Relaxed structures: Fd-3m Bi2Ru2O7(110) on R3m GeTe(11-20)

1 cell of Bi2Ru2O7(110) on 3 of GeTe(11-20), with [1-10] along [1-102]; the film is strained by +4.7% and −0.4% in the plane and −1.0% along its normal. The learned potential PET-MAD placed the film on the substrate, for up to three pairs of terminations. DFT then relaxed up to 6 Å on each side of the interface, with the rest of the substrate held and the rest of the film rigid, and the same atoms of each slab alone.

The interface (16 Bi, 33 Ge, 56 O, 16 Ru and 33 Te atoms), relaxed in r2SCAN+rVV10:
154
Lattice="4.6005 6.0019 0 -8.358 6.0019 0 0 0 50.4" pbc="T T F"
Te -0.215 2.761 7.145
Te -4.253 8.762 7.145
Te 0.066 8.762 7.145
Ge -4.338 6.07 7.414
Ge -0.019 6.07 7.414
Ge 4.301 6.07 7.414
Ge -2.24 2.937 9.025
Ge 2.08 2.937 9.025
Ge -1.959 8.939 9.025
Te -6.555 5.783 9.218
Te -2.236 5.783 9.218
Te 2.084 5.783 9.218
Te -0.178 2.795 11.411
Te -4.216 8.796 11.411
Te 0.103 8.796 11.411
Ge -0.087 0.078 11.49
Ge -4.125 6.08 11.49
Ge 0.194 6.08 11.49
Ge -2.038 2.988 13.475
Ge 2.281 2.988 13.475
Te -6.506 5.795 13.475
Te -2.186 5.795 13.475
Te 2.133 5.795 13.475
Ge -1.757 8.99 13.475
Te -0.167 2.794 15.563
Ge -4.057 5.989 15.563
Ge 0.262 5.989 15.563
Ge 4.582 5.989 15.563
Te -4.206 8.796 15.563
Te 0.114 8.796 15.563
Ge -2.038 2.988 17.651
Ge 2.281 2.988 17.651
Te -6.506 5.795 17.651
Te -2.186 5.795 17.651
Te 2.133 5.795 17.651
Ge -1.757 8.99 17.651
Te -0.167 2.794 19.74
Ge -4.057 5.989 19.74
Ge 0.262 5.989 19.74
Ge 4.582 5.989 19.74
Te -4.206 8.796 19.74
Te 0.114 8.796 19.74
Ge -2.038 2.988 21.828
Ge 2.281 2.988 21.828
Te -6.506 5.795 21.828
Te -2.186 5.795 21.828
Te 2.133 5.795 21.828
Ge -1.757 8.99 21.828
Te -0.167 2.817 23.863
Ge -4.122 6.076 23.884
Ge 0.277 6.053 23.943
Te 0.133 8.815 23.85
Te -4.175 8.85 23.88
Ge 0.018 0.026 23.967
Ge -2.188 3.055 25.836
Te -2.257 5.882 25.94
Te -6.362 5.878 26.147
Te 2.178 5.889 26.067
Ge -1.761 9.021 26.295
Ge -5.819 9.145 26.299
Te -0.087 3.049 27.574
Ge -4.084 6.186 28
Ge 0.142 6.032 28.08
Ge 0.114 0.409 28.207
Te 0.144 8.809 28.255
Te -3.647 8.906 28.354
O 0.837 5.613 29.732
O -7.375 6.887 29.782
Ru -1.61 8.699 30.298
O -1.904 1.972 30.423
Ru -3.817 5.634 30.442
O -2.119 6.772 30.375
O -5.681 9.327 30.428
O -5.55 4.571 30.543
Bi 0.45 2.854 30.598
Bi 2.816 5.749 30.554
O -2.764 4.439 31.393
O -4.834 6.76 31.575
O -0.191 8.121 31.601
Bi -6.915 5.698 31.815
Bi -0.581 5.92 31.787
O -2.894 9.133 31.781
Ru -2.835 2.599 32.045
Ru -4.836 8.692 32.08
O 1.773 6.595 32.409
O 1.561 2.093 32.471
O -0.977 3.043 32.586
O 3.345 4.497 32.635
O -1.619 6.449 33.65
O -5.979 5.071 33.72
O -3.485 2.982 33.825
O -4.076 8.039 33.876
O -0.306 0.7 34.024
Ru 0.282 2.605 33.951
O 0.864 4.546 34.015
Ru 2.599 5.61 33.973
Bi -1.691 8.67 33.973
Bi -3.873 5.734 34.069
O 1.59 2.132 35.316
O 3.424 4.583 35.347
O -0.952 3.139 35.368
O 1.752 6.633 35.391
Bi -0.583 5.436 35.542
Bi -7.143 5.832 35.583
Ru -2.967 2.656 35.656
Ru -4.83 8.627 35.698
O -3.033 4.575 36.047
O -4.729 6.638 35.977
O -0.315 8.241 36.003
O -2.842 9.041 35.98
O 0.467 4.876 37.449
Bi 2.566 5.734 37.419
O 0.116 0.394 37.459
O -2.273 2.159 37.472
O -5.647 4.565 37.528
Ru -3.864 5.608 37.478
O -2.141 6.705 37.528
Ru -1.569 8.62 37.466
O -5.32 8.983 37.468
Bi 0.191 2.637 37.645
O -3.105 4.514 38.822
O -0.257 8.098 38.836
O -4.678 6.678 38.868
O -2.878 9.15 38.853
Ru -2.97 2.666 39.234
Bi -7.178 5.359 39.235
Bi -0.571 5.892 39.245
Ru -4.811 8.595 39.215
O 1.592 2.26 39.54
O -1.004 3.014 39.536
O 1.722 6.64 39.548
O 3.479 4.619 39.587
Ru 0.313 2.633 40.946
O -3.682 3.175 40.998
O -4.123 8.096 40.997
O -0.121 0.614 41.089
O 0.729 4.661 41.071
Ru 2.601 5.626 41.084
Bi -3.897 5.651 41.316
O -6.164 4.975 41.406
O -1.589 6.296 41.392
Bi -1.575 8.636 41.615
O 1.607 2.197 42.337
O -1.009 3.079 42.301
O 3.291 4.418 42.337
O 1.906 6.869 42.293
Ru -2.985 2.642 42.672
Ru -4.771 8.637 42.693
Bi -0.663 5.11 42.877
Bi -7.116 6.161 42.882
O -2.861 4.556 43.065
O -4.899 6.714 43.069
O -0.171 8.4 43.226
O -2.984 8.854 43.23

The interface (16 Bi, 33 Ge, 56 O, 16 Ru and 33 Te atoms), relaxed in r2SCAN+rVV10:
154
Lattice="4.6005 6.0019 0 -8.358 6.0019 0 0 0 50.4" pbc="T T F"
Te -0.215 2.761 7.079
Te -4.253 8.762 7.079
Te 0.066 8.762 7.079
Ge -4.338 6.07 7.348
Ge -0.019 6.07 7.348
Ge 4.301 6.07 7.348
Ge -2.24 2.937 8.959
Ge 2.08 2.937 8.959
Ge -1.959 8.939 8.959
Te -6.555 5.783 9.152
Te -2.236 5.783 9.152
Te 2.084 5.783 9.152
Te -0.178 2.795 11.345
Te -4.216 8.796 11.345
Te 0.103 8.796 11.345
Ge -0.087 0.078 11.425
Ge -4.125 6.08 11.425
Ge 0.194 6.08 11.425
Ge -2.038 2.988 13.409
Ge 2.281 2.988 13.409
Te -6.506 5.795 13.409
Te -2.186 5.795 13.409
Te 2.133 5.795 13.409
Ge -1.757 8.99 13.409
Te -0.167 2.794 15.498
Ge -4.057 5.989 15.498
Ge 0.262 5.989 15.498
Ge 4.582 5.989 15.498
Te -4.206 8.796 15.498
Te 0.114 8.796 15.498
Ge -2.038 2.988 17.586
Ge 2.281 2.988 17.586
Te -6.506 5.795 17.586
Te -2.186 5.795 17.586
Te 2.133 5.795 17.586
Ge -1.757 8.99 17.586
Te -0.167 2.794 19.674
Ge -4.057 5.989 19.674
Ge 0.262 5.989 19.674
Ge 4.582 5.989 19.674
Te -4.206 8.796 19.674
Te 0.114 8.796 19.674
Ge -2.038 2.988 21.762
Ge 2.281 2.988 21.762
Te -6.506 5.795 21.762
Te -2.186 5.795 21.762
Te 2.133 5.795 21.762
Ge -1.757 8.99 21.762
Ge -0.082 0.072 23.81
Te -0.142 2.813 23.768
Ge -4.099 6.084 23.796
Te -4.242 8.801 23.815
Te 0.156 8.787 23.764
Ge 0.187 6.032 23.972
Ge -1.92 9.104 25.805
Te -6.572 5.889 25.929
Ge -2.11 3.041 25.989
Te -2.1 5.827 25.991
Ge 2.171 2.987 26.111
Te 2.055 5.824 26.359
Te 0.016 8.986 27.703
Te -4.048 8.705 27.765
Ge -0.007 0.213 27.974
Te -0.205 2.859 27.964
Ge -0.241 6.347 27.994
Ge -4.373 5.922 28.779
O -3.024 5.505 30.058
O -1.564 7.931 30.113
O -5.57 6.247 30.159
O -3.097 10.203 30.317
Bi -2.779 3.172 30.436
Bi -5.317 9.649 30.368
Ru -0.987 6.187 30.529
Ru -7.617 6.121 30.551
O 3.404 5.753 30.908
O -0.964 4.226 30.963
O 0.555 1.89 31.095
O 0.753 6.442 31.057
O -4.373 3.683 31.87
O -4.399 8.362 31.885
Bi -2.069 8.993 31.902
Bi -4.474 6.065 32.126
O -1.965 2.174 32.332
Ru -0.077 3.122 32.315
O -6.77 5.693 32.305
Ru 2.12 6.176 32.329
O -1.8 6.623 32.29
O 1.696 4.146 32.37
O -0.821 4.216 33.739
O 3.475 5.732 33.687
O 0.804 2.149 33.841
O 0.852 6.703 33.772
Bi -3.569 2.944 33.975
Bi -5.342 9.127 33.955
Ru -7.503 6.127 34.074
Ru -1.132 6.166 34.087
O -5.575 6.659 34.407
O -1.154 8.136 34.429
O -2.978 5.818 34.535
O -2.733 10.334 34.566
O -2.241 2.412 35.842
Bi -0.09 3.074 35.802
O 2.008 3.932 35.832
Ru -4.313 6.191 35.85
O 0.148 0.647 35.856
O -4.836 4.243 35.911
O -0.563 5.827 35.852
O -3.742 8.105 35.911
Ru -2.019 9.202 35.862
Bi 2.285 6.171 36.028
O -3.052 5.669 37.345
O -5.595 6.676 37.293
O -2.828 10.227 37.324
O -1.155 8.176 37.368
Bi -3.421 3.372 37.518
Ru -1.037 6.152 37.633
Bi -5.219 8.978 37.559
Ru -7.532 6.183 37.674
O 0.724 2.17 37.954
O -0.971 4.234 38.024
O 3.438 5.769 37.957
O 0.911 6.569 37.98
Bi -1.965 9.092 39.316
Ru -0.13 3.176 39.414
O -4.447 3.914 39.434
O -1.772 6.697 39.438
O -4.116 8.42 39.411
O -1.886 2.12 39.535
O 1.652 4.216 39.487
O -7.161 5.909 39.452
Bi -4.082 6.172 39.486
Ru 2.138 6.184 39.452
O 0.763 6.669 40.749
O 0.751 2.237 40.975
O -0.912 4.193 40.956
O 3.421 5.795 41.135
Bi -3.256 2.882 41.2
Bi -5.493 9.313 41.173
Ru -7.448 6.21 41.261
Ru -1.017 6.196 41.315
O -3.013 5.666 41.49
O -5.52 6.757 41.488
O -1.037 8.186 41.576
O -2.886 10.247 41.562
Ru -4.266 6.204 42.843
O -2.204 2.108 42.923
Bi -0.18 3.511 42.924
O 1.847 4.213 42.858
Ru -1.978 9.227 42.859
O -5.203 4.552 43.051
O -0.784 5.648 43.072
O -7.868 6.615 43.062
O -3.34 7.876 43.053
Bi 2.999 6.144 43.3

The strained slab of Fd-3m Bi2Ru2O7(110) alone (16 Bi, 56 O and 16 Ru atoms), relaxed in r2SCAN+rVV10:
88
Lattice="4.6005 6.0019 0 -8.358 6.0019 0 0 0 26.88" pbc="T T F"
O -5.708 6.264 6.863
O -1.462 7.887 6.857
O -2.926 5.45 6.997
O -3.082 10.201 6.952
Bi -2.841 3.237 7.125
Bi -5.26 9.65 7.108
Ru -7.521 6.107 7.374
Ru -1.053 6.144 7.383
O -0.923 4.125 7.592
O 3.405 5.699 7.605
O 0.716 6.349 7.821
O 0.539 1.823 7.874
O -4.384 3.652 8.572
Bi -4.403 6.038 8.562
O -4.365 8.389 8.582
Bi -2.061 9.014 8.591
O -2.01 2.193 8.995
Ru -0.101 3.106 9.027
O 1.769 4.085 8.982
Ru 2.128 6.155 9.04
O -1.817 6.663 9.049
O -6.811 5.595 9.053
O -0.806 4.265 10.406
O 3.502 5.809 10.381
O 0.857 6.707 10.499
O 0.798 2.145 10.567
Bi -3.572 2.932 10.699
Bi -5.356 8.976 10.7
Ru -7.519 6.111 10.818
Ru -1.134 6.173 10.839
O -5.601 6.687 11.188
O -1.128 8.144 11.167
O -2.964 5.851 11.293
O -2.716 10.316 11.302
Bi -0.081 3.062 12.54
O 0.157 0.635 12.594
O -2.231 2.4 12.581
O 2.018 3.92 12.57
O -4.827 4.231 12.65
O -0.554 5.815 12.59
Ru -4.304 6.178 12.588
O -3.733 8.093 12.649
Ru -2.01 9.19 12.6
Bi 2.294 6.158 12.766
O -5.585 6.664 14.031
O -3.043 5.657 14.083
O -1.146 8.164 14.106
O -2.818 10.215 14.062
Bi -3.412 3.36 14.257
Bi -5.209 8.965 14.298
Ru -1.027 6.14 14.371
Ru -7.523 6.171 14.413
O 0.734 2.158 14.692
O 3.448 5.757 14.695
O 0.92 6.557 14.718
O -0.962 4.221 14.762
O -4.106 8.407 16.149
Bi -1.955 9.08 16.054
Ru -0.121 3.164 16.152
O -4.438 3.902 16.172
O 1.662 4.204 16.226
O -7.152 5.897 16.19
Bi -4.072 6.16 16.225
Ru 2.148 6.172 16.19
O -1.763 6.685 16.176
O -1.876 2.108 16.273
O 0.772 6.657 17.488
O 0.761 2.225 17.713
O -0.903 4.18 17.694
Bi -3.247 2.87 17.939
O 3.43 5.783 17.874
Bi -5.483 9.301 17.912
Ru -7.438 6.197 17.999
Ru -1.008 6.184 18.053
O -3.004 5.654 18.228
O -5.51 6.744 18.226
O -1.027 8.174 18.314
O -2.877 10.235 18.3
O 1.856 4.201 19.596
Ru -4.257 6.191 19.582
Ru -1.968 9.214 19.598
O -2.194 2.095 19.662
Bi -0.17 3.499 19.662
O -5.193 4.54 19.789
O -0.774 5.636 19.81
O -7.858 6.603 19.8
O -3.33 7.864 19.791
Bi 3.009 6.131 20.038

The interface (16 Bi, 33 Ge, 56 O, 16 Ru and 33 Te atoms), relaxed in r2SCAN+rVV10:
154
Lattice="4.6005 6.0019 0 -8.358 6.0019 0 0 0 51.2" pbc="T T F"
Te -0.215 2.761 6.736
Te -4.253 8.762 6.736
Te 0.066 8.762 6.736
Ge -4.338 6.07 7.005
Ge -0.019 6.07 7.005
Ge 4.301 6.07 7.005
Ge -2.24 2.937 8.616
Ge 2.08 2.937 8.616
Ge -1.959 8.939 8.616
Te -6.555 5.783 8.809
Te -2.236 5.783 8.809
Te 2.084 5.783 8.809
Te -0.178 2.795 11.002
Te -4.216 8.796 11.002
Te 0.103 8.796 11.002
Ge -0.087 0.078 11.081
Ge -4.125 6.08 11.081
Ge 0.194 6.08 11.081
Ge -2.038 2.988 13.066
Ge 2.281 2.988 13.066
Te -6.506 5.795 13.066
Te -2.186 5.795 13.066
Te 2.133 5.795 13.066
Ge -1.757 8.99 13.066
Te -0.167 2.794 15.154
Ge -4.057 5.989 15.154
Ge 0.262 5.989 15.154
Ge 4.582 5.989 15.154
Te -4.206 8.796 15.154
Te 0.114 8.796 15.154
Ge -2.038 2.988 17.243
Ge 2.281 2.988 17.243
Te -6.506 5.795 17.243
Te -2.186 5.795 17.243
Te 2.133 5.795 17.243
Ge -1.757 8.99 17.243
Te -0.167 2.794 19.331
Ge -4.057 5.989 19.331
Ge 0.262 5.989 19.331
Ge 4.582 5.989 19.331
Te -4.206 8.796 19.331
Te 0.114 8.796 19.331
Ge -2.038 2.988 21.419
Ge 2.281 2.988 21.419
Te -6.506 5.795 21.419
Te -2.186 5.795 21.419
Te 2.133 5.795 21.419
Ge -1.757 8.99 21.419
Ge 4.514 6.05 23.417
Ge 0.169 6.079 23.366
Te -0.192 2.801 23.471
Ge -4.091 6.098 23.456
Te -4.241 8.794 23.507
Te 0.15 8.817 23.454
Te -6.649 5.827 25.558
Te 2.001 5.819 25.61
Ge -1.799 9.008 25.663
Ge 1.825 2.966 25.76
Te -2.119 5.819 25.788
Ge -2.209 2.998 25.883
Ge 4.234 6.062 27.33
Te -4.275 8.847 27.351
Ge 0.05 6.138 27.572
Te 0.162 8.847 27.671
Te -0.207 2.747 27.805
Ge -4.106 6.153 27.838
O -3.291 6.569 29.45
Bi -6.752 5.289 29.786
O -2.07 9.119 29.845
Ru -3.943 8.458 29.933
O -4.189 10.43 30.265
O -5.711 8.118 30.444
O -5.179 5.081 31.238
O -0.777 6.36 31.422
Bi -2.962 5.591 31.507
O -2.957 2.779 31.596
O -7.654 6.323 31.639
Ru 1.295 2.35 31.68
O -3.282 7.809 31.712
O 1.775 4.273 31.819
Ru 3.507 5.245 31.83
Bi -0.694 8.452 31.755
O -0.264 2.814 32.732
O 2.454 6.423 32.962
Bi 0.331 5.336 33.134
O -5.931 7.815 33.141
O -4.009 10.283 33.135
Ru -2.21 2.389 33.278
Bi -6.107 5.522 33.316
Ru -3.958 8.342 33.483
O -3.868 6.322 33.709
O 0.521 7.862 33.784
O -2.283 4.161 33.9
O -2.04 8.708 33.852
O 1.324 4.71 35.128
O -7.295 6.156 35.139
O -1.398 1.792 35.179
Ru -3.012 5.3 35.221
Ru -0.742 8.296 35.225
O -4.596 8.744 35.25
O -4.793 4.259 35.29
Bi 3.424 5.466 35.348
O -1.317 6.384 35.298
Bi 1.063 2.379 35.427
O -2.212 4.279 36.688
O -3.885 6.33 36.733
O 0.555 7.831 36.657
O -1.988 8.837 36.709
Bi -6.219 5.133 36.883
Bi 0.179 5.529 36.924
Ru -2.108 2.321 37.039
Ru -4.003 8.355 36.998
O -0.12 2.736 37.321
O 2.594 6.335 37.318
O -5.951 7.937 37.344
O -4.069 10.273 37.389
Bi -3.062 5.265 38.647
Ru 1.146 2.254 38.816
O -2.58 2.806 38.793
O 1.676 4.263 38.849
O -5.207 4.554 38.837
Ru 3.495 5.365 38.792
O -0.927 6.054 38.826
O -7.876 6.457 38.817
O -3.335 7.865 38.829
Bi -1.083 8.329 38.899
O -5.898 7.831 40.235
O -0.095 2.823 40.321
O 2.575 6.332 40.287
O -4.18 10.287 40.275
Bi 0.363 5.149 40.457
Ru -2.139 2.364 40.591
Ru -4.08 8.382 40.721
O -2.181 4.317 40.898
Bi -6.06 5.445 40.854
O 0.528 7.864 40.868
O -2.08 8.803 40.96
O -3.949 6.438 41.171
O -4.711 4.224 42.212
Ru -0.651 8.334 42.249
O -1.39 1.83 42.313
Bi 3.479 5.235 42.283
Ru -2.979 5.21 42.364
O -4.716 8.937 42.415
Bi 0.953 2.284 42.545
O -7.421 6.063 42.499
O 1.064 4.724 42.649
O -1.361 6.478 42.671
O -2.31 4.025 43.641
O 0.579 7.894 43.71
Ru -1.978 2.266 44.079
Bi 0.244 5.844 44.223
O -0.145 2.494 44.453
O 2.449 6.425 44.453

The strained slab of Fd-3m Bi2Ru2O7(110) alone (16 Bi, 56 O and 16 Ru atoms), relaxed in r2SCAN+rVV10:
88
Lattice="4.6005 6.0019 0 -8.358 6.0019 0 0 0 28.8" pbc="T T F"
O -2.357 8.288 7.006
Bi -6.503 5.775 7.337
O -4.394 6.304 7.41
Ru -4.164 8.261 7.574
O -6.274 7.977 7.733
O -4.434 10.047 7.93
O -5.853 4.373 8.78
Bi -1.168 8.115 8.787
O -1.312 5.826 8.929
O -2.824 2.99 9.18
O -7.731 6.347 9.165
Bi -3.259 5.163 9.345
Ru 3.384 5.242 9.262
O -3.342 7.9 9.266
Ru 1.215 2.351 9.384
O 1.663 4.282 9.419
O -0.277 2.979 10.461
O 2.6 6.484 10.559
O -5.904 7.861 10.618
Bi 0.072 5.231 10.7
O -4.074 10.376 10.701
Ru -2.228 2.443 10.923
Bi -6.471 5.14 10.865
Ru -4.031 8.39 11.059
O -2.051 8.884 11.336
O -2.236 4.382 11.351
O -3.801 6.518 11.47
O 0.641 8.074 11.515
O 1.133 4.631 12.653
O -7.451 6.059 12.686
O -1.421 1.9 12.762
Ru -3.03 5.442 12.819
Bi 3.328 5.584 12.763
Ru -0.704 8.397 12.766
O -4.681 8.878 12.823
O -4.805 4.373 12.861
O -1.3 6.486 12.869
Bi 1.121 2.422 13.032
O 0.55 7.921 14.226
O -2.217 4.37 14.257
O -3.89 6.421 14.302
O -1.993 8.928 14.279
Bi -6.224 5.224 14.452
Bi 0.174 5.62 14.493
Ru -2.113 2.412 14.608
Ru -4.008 8.446 14.566
O -0.125 2.827 14.89
O 2.589 6.426 14.887
O -5.956 8.028 14.913
O -4.073 10.364 14.958
Bi -3.067 5.356 16.216
Ru 1.141 2.345 16.385
O -2.585 2.897 16.362
O 1.671 4.354 16.418
O -5.212 4.644 16.406
Ru 3.491 5.456 16.361
O -0.932 6.145 16.395
O -7.881 6.548 16.386
O -3.34 7.956 16.398
Bi -1.088 8.42 16.468
O -5.903 7.922 17.804
O -4.185 10.378 17.844
O -0.1 2.914 17.89
O 2.57 6.423 17.856
Bi 0.358 5.24 18.026
Ru -2.144 2.455 18.16
Ru -4.084 8.473 18.29
Bi -6.064 5.536 18.423
O 0.523 7.955 18.437
O -2.185 4.408 18.467
O -2.085 8.894 18.529
O -3.954 6.529 18.74
O -4.716 4.314 19.781
Ru -0.656 8.425 19.818
O -1.395 1.921 19.882
Ru -2.984 5.301 19.933
Bi 3.474 5.326 19.852
O -4.721 9.027 19.984
Bi 0.949 2.375 20.114
O -7.426 6.154 20.068
O 1.06 4.815 20.218
O -1.366 6.569 20.24
O -2.314 4.116 21.211
O 0.575 7.985 21.279
Ru -1.983 2.357 21.648
Bi 0.239 5.935 21.792
O -0.15 2.585 22.022
O 2.444 6.516 22.023
